Relaxed point defects in Ca2PdAl3 (Cm)

Each is one defect in a periodic cell, named by the atoms that it adds and removes. Nearby atoms may have rearranged, and its site needn't be the most stable one. Unless it was free, the lattice is the bulk crystal's, which may come from another functional.

One Pd vacancy (Al24Ca16Pd7), relaxed in r2SCAN:
47
Lattice="10.5559 0 0.0118 -4.8286 8.9123 5.536 21.1118 -17.8247 0.0237" pbc="T T T"
Ca 15.784 -11.143 0.032
Ca 15.784 -6.682 0.032
Al 7.347 0 0.044
Al 17.966 -8.912 0.206
Al 3.085 0 1.052
Al 29.382 -15.584 1.241
Al 24.043 -13.343 1.238
Al 18.848 -11.165 1.24
Al 13.495 -8.912 1.22
Al 18.848 -6.66 1.24
Al 13.487 -4.482 1.227
Al 8.27 -2.241 1.218
Al 21.653 -11.159 2.236
Al 11.097 -6.665 2.224
Al 16.3 -4.454 2.24
Al 10.971 -2.372 2.182
Al 0.416 2.372 2.17
Al 26.856 -13.37 2.252
Al 16.256 -8.912 2.287
Al 5.703 0 2.265
Pd 17.156 -11.137 3.242
Pd 17.156 -6.688 3.242
Pd 6.575 -2.227 3.208
Pd 6.575 2.227 3.208
Pd 22.448 -8.912 3.282
Pd 11.891 -4.451 3.28
Pd 1.335 4.451 3.268
Ca 24.641 -11.133 3.428
Ca 19.374 -8.912 3.372
Ca 14.086 -6.692 3.416
Ca 8.809 -4.461 3.401
Ca 14.002 -2.162 3.368
Ca 8.793 0 3.372
Ca 3.446 2.162 3.357
Ca -1.747 4.461 3.39
Ca 5.664 4.403 5.448
Ca 21.518 -6.665 5.541
Ca 16.219 -4.403 5.46
Al 18.369 -2.213 5.493
Ca 16.22 0 5.545
Al 7.813 2.213 5.482
Al 2.534 4.447 5.541
Ca 0.407 6.665 5.517
Al 7.79 6.686 5.549
Ca 26.793 -8.912 5.568
Al 18.346 -6.686 5.561
Al 13.089 -4.447 5.553
